Relaxed surfaces of Li10NaCa4NbSi4S20 (I222)

Miller indices refer to the conventional cell with roughly a = 32.3 Å, b = 6.4 Å, c = 7.5 Å. A slab's termination, or an adsorbate's site, needn't be the most stable one. Unless it was free, the lattice is the bulk crystal's, which may come from another functional.

A (100) slab (4 Ca, 10 Li, 1 Na, 1 Nb, 20 S and 4 Si atoms), relaxed in r2SCAN+rVV10 with the first 20 atoms held:
40
Lattice="6.4528 0 0 0 7.4858 0 0 0 30.482" pbc="T T F"
Li 0.004 1.851 11.942
Si 3.226 3.743 11.943
Li 6.449 5.635 11.942
Ca 3.226 0 11.962
S 1.983 2.539 13.18
S 4.47 4.947 13.18
S 5.209 1.204 13.904
S 1.243 6.282 13.904
Si 0 0 15.141
Li 3.23 1.892 15.142
Ca 0 3.743 15.122
Li 3.222 5.594 15.142
S 1.247 1.202 16.375
S 5.206 6.284 16.375
S 4.49 2.572 17.087
S 1.963 4.914 17.087
Ca 3.226 0 18.279
Li 0.025 1.958 18.327
Si 3.226 3.743 18.348
Li 6.428 5.527 18.327
S 5.528 1.519 7.439
S 0.925 5.966 7.439
Si 0 0 8.567
Li 3.619 1.44 8.827
Li 2.834 6.046 8.827
Ca 0 3.743 8.925
S 1.416 1.046 9.86
S 5.037 6.44 9.86
S 4.507 2.56 10.737
S 1.946 4.926 10.737
S 1.947 2.552 19.541
S 4.506 4.934 19.541
S 4.943 1.056 20.42
S 1.509 6.43 20.42
Na 0 3.743 21.425
Li 2.822 1.532 21.467
Li 3.631 5.954 21.467
Nb 0 0 21.823
S 1.047 1.548 23.073
S 5.406 5.937 23.073

A (001) slab (12 Ca, 30 Li, 3 Na, 3 Nb, 60 S and 12 Si atoms), relaxed in r2SCAN+rVV10:
120
Lattice="6.4528 0 0 0 32.301 0 0 0 26.2896" pbc="T T F"
Li 3.113 6.412 7.667
S 0.889 14.105 7.742
S 5.564 18.196 7.742
Li 3.34 25.889 7.667
Li 2.636 12.611 8.008
Li 3.817 19.69 8.008
S 1.377 1.424 8.051
S 5.076 30.877 8.051
S 5.098 5.28 8.152
S 1.327 7.834 8.228
S 5.126 24.467 8.228
S 1.355 27.021 8.152
S 4.756 11.615 8.281
S 1.697 20.686 8.281
Li 0 16.15 8.501
Nb 0 0 9.134
Si 6.214 12.923 9.098
Si 0.238 19.378 9.098
Si 6.427 6.505 9.259
Si 0.025 25.796 9.259
Na 3.226 16.15 9.489
Ca 3.185 3.157 9.647
Ca 3.268 29.144 9.647
Ca 3.215 9.549 9.679
Ca 3.237 22.752 9.679
S 1.194 11.751 10.244
S 5.259 20.55 10.244
S 5.205 14.322 10.401
S 1.248 17.979 10.401
S 5.115 1.312 10.505
S 1.209 5.258 10.509
S 5.243 27.043 10.509
S 1.338 30.989 10.505
S 5.221 7.733 10.579
S 1.232 24.568 10.579
Li 0.009 9.714 11.016
Li 3.288 12.883 10.986
Li 3.165 19.418 10.986
Li 6.444 22.587 11.016
Li 6.431 3.233 11.169
Li 3.216 6.443 11.194
Li 3.237 25.858 11.194
Li 0.022 29.068 11.169
Li 3.226 0 11.295
Li 0 16.15 11.37
S 1.884 14.758 11.935
S 4.569 17.543 11.935
S 1.97 2.036 11.956
S 4.476 4.534 11.967
S 1.963 8.523 11.972
S 4.482 11.016 11.96
S 1.971 21.285 11.96
S 4.49 23.778 11.972
S 1.977 27.767 11.967
S 4.483 30.265 11.956
Na 0 0 13.145
Si 3.226 3.26 13.145
Ca 0 6.384 13.145
Si 3.226 9.75 13.145
Ca 0 12.763 13.145
Nb 3.226 16.15 13.145
Ca 0 19.538 13.145
Si 3.226 22.551 13.145
Ca 0 25.917 13.145
Si 3.226 29.041 13.145
S 4.483 2.036 14.334
S 1.977 4.534 14.322
S 4.49 8.523 14.318
S 1.971 11.016 14.33
S 4.482 21.285 14.33
S 1.963 23.778 14.318
S 4.476 27.767 14.322
S 1.97 30.265 14.334
S 4.569 14.758 14.354
S 1.884 17.543 14.354
Li 0 16.15 14.92
Li 3.226 0 14.994
Li 0.022 3.233 15.12
Li 3.237 6.443 15.096
Li 3.216 25.858 15.096
Li 6.431 29.068 15.12
Li 6.444 9.714 15.273
Li 3.165 12.883 15.303
Li 3.288 19.418 15.303
Li 0.009 22.587 15.273
S 1.232 7.733 15.711
S 5.221 24.568 15.711
S 1.338 1.312 15.785
S 5.243 5.258 15.781
S 1.209 27.043 15.781
S 5.115 30.989 15.785
S 1.248 14.322 15.888
S 5.205 17.979 15.888
S 5.259 11.751 16.045
S 1.194 20.55 16.045
Ca 3.268 3.157 16.642
Ca 3.237 9.549 16.611
Ca 3.215 22.752 16.611
Ca 3.185 29.144 16.642
Na 3.226 16.15 16.801
Si 0.025 6.505 17.031
Si 6.427 25.796 17.031
Nb 0 0 17.156
Si 0.238 12.923 17.191
Si 6.214 19.378 17.191
Li 0 16.15 17.789
S 1.697 11.615 18.009
S 4.756 20.686 18.009
S 1.355 5.28 18.138
S 5.126 7.834 18.062
S 1.327 24.467 18.062
S 5.098 27.021 18.138
S 5.076 1.424 18.239
S 1.377 30.877 18.239
Li 3.817 12.611 18.281
Li 2.636 19.69 18.281
S 5.564 14.105 18.548
S 0.889 18.196 18.548
Li 3.34 6.412 18.623
Li 3.113 25.889 18.623

A (100) slab (4 Ca, 10 Li, 1 Na, 1 Nb, 20 S and 4 Si atoms), relaxed in r2SCAN+rVV10:
40
Lattice="6.4528 0 0 0 7.4858 0 0 0 30.4464" pbc="T T F"
S 5.538 1.526 7.406
S 0.915 5.96 7.406
Si 0 0 8.527
Li 3.669 1.428 8.848
Li 2.784 6.058 8.848
Ca 0 3.743 8.886
S 1.436 1.021 9.822
S 5.016 6.465 9.822
S 4.545 2.607 10.738
S 1.907 4.878 10.738
Li 0.121 1.848 11.846
Li 6.332 5.637 11.846
Ca 3.226 0 11.943
Si 3.226 3.743 11.972
S 2.024 2.471 13.177
S 4.428 5.015 13.177
S 5.143 1.257 13.858
S 1.31 6.229 13.858
Nb 0 0 15.223
Li 3.226 1.979 15.223
Na 0 3.743 15.223
Li 3.226 5.507 15.223
S 1.31 1.257 16.588
S 5.143 6.229 16.588
S 4.428 2.471 17.27
S 2.024 5.015 17.27
Ca 3.226 0 18.503
Si 3.226 3.743 18.474
Li 6.332 1.848 18.601
Li 0.121 5.637 18.601
S 1.907 2.607 19.708
S 4.545 4.878 19.708
S 5.016 1.021 20.624
S 1.436 6.465 20.624
Li 2.784 1.428 21.598
Ca 0 3.743 21.56
Li 3.669 6.058 21.598
Si 0 0 21.919
S 0.915 1.526 23.04
S 5.538 5.96 23.04

A (100) slab (8 Ca, 20 Li, 2 Na, 2 Nb, 40 S and 8 Si atoms), relaxed in r2SCAN+rVV10 with the first 44 atoms held:
80
Lattice="6.4528 0 0 0 7.4858 0 0 0 46.6325" pbc="T T F"
Si 0 0 15.141
Li 3.23 1.892 15.142
Ca 0 3.743 15.122
Li 3.222 5.594 15.142
S 1.247 1.202 16.375
S 5.206 6.284 16.375
S 4.49 2.572 17.087
S 1.963 4.914 17.087
Ca 3.226 0 18.279
Li 0.025 1.958 18.327
Si 3.226 3.743 18.348
Li 6.428 5.527 18.327
S 2.009 2.505 19.574
S 4.444 4.981 19.574
S 5.12 1.245 20.262
S 1.333 6.24 20.262
Nb 0 0 21.617
Li 3.226 2.015 21.617
Na 0 3.743 21.617
Li 3.226 5.471 21.617
S 1.333 1.245 22.972
S 5.12 6.24 22.972
S 4.444 2.505 23.66
S 2.009 4.981 23.66
Li 6.428 1.958 24.907
Si 3.226 3.743 24.886
Li 0.025 5.527 24.907
Ca 3.226 0 24.955
S 1.963 2.572 26.147
S 4.49 4.914 26.147
S 5.206 1.202 26.859
S 1.247 6.284 26.859
Si 0 0 28.094
Li 3.222 1.892 28.093
Ca 0 3.743 28.112
Li 3.23 5.594 28.093
S 1.243 1.204 29.33
S 5.209 6.282 29.33
S 4.47 2.539 30.054
S 1.983 4.947 30.054
Ca 3.226 0 31.273
Li 6.449 1.851 31.292
Si 3.226 3.743 31.291
Li 0.004 5.635 31.292
S 5.543 1.531 7.442
S 0.91 5.955 7.442
Si 0 0 8.56
Li 3.664 1.416 8.869
Ca 0 3.743 8.94
Li 2.789 6.069 8.869
S 1.437 1.019 9.856
S 5.016 6.467 9.856
S 4.527 2.573 10.764
S 1.925 4.913 10.764
Li 0.089 1.758 11.88
Li 6.364 5.728 11.88
Ca 3.226 0 12.004
Si 3.226 3.743 11.968
S 1.995 2.51 13.183
S 4.458 4.976 13.183
S 5.231 1.213 13.894
S 1.222 6.273 13.894
S 2.007 2.524 32.532
S 4.446 4.962 32.532
S 5.223 1.226 33.248
S 1.23 6.26 33.248
Ca 0 3.743 34.381
Si 0 0 34.489
Li 3.302 1.872 34.542
Li 3.15 5.613 34.542
S 1.316 1.163 35.67
S 5.137 6.323 35.67
S 4.764 2.727 36.575
S 1.689 4.759 36.575
Na 3.226 0 37.572
Li 0.456 2.235 37.569
Li 5.997 5.25 37.569
Nb 3.226 3.743 37.98
S 2.199 2.181 39.224
S 4.254 5.305 39.224
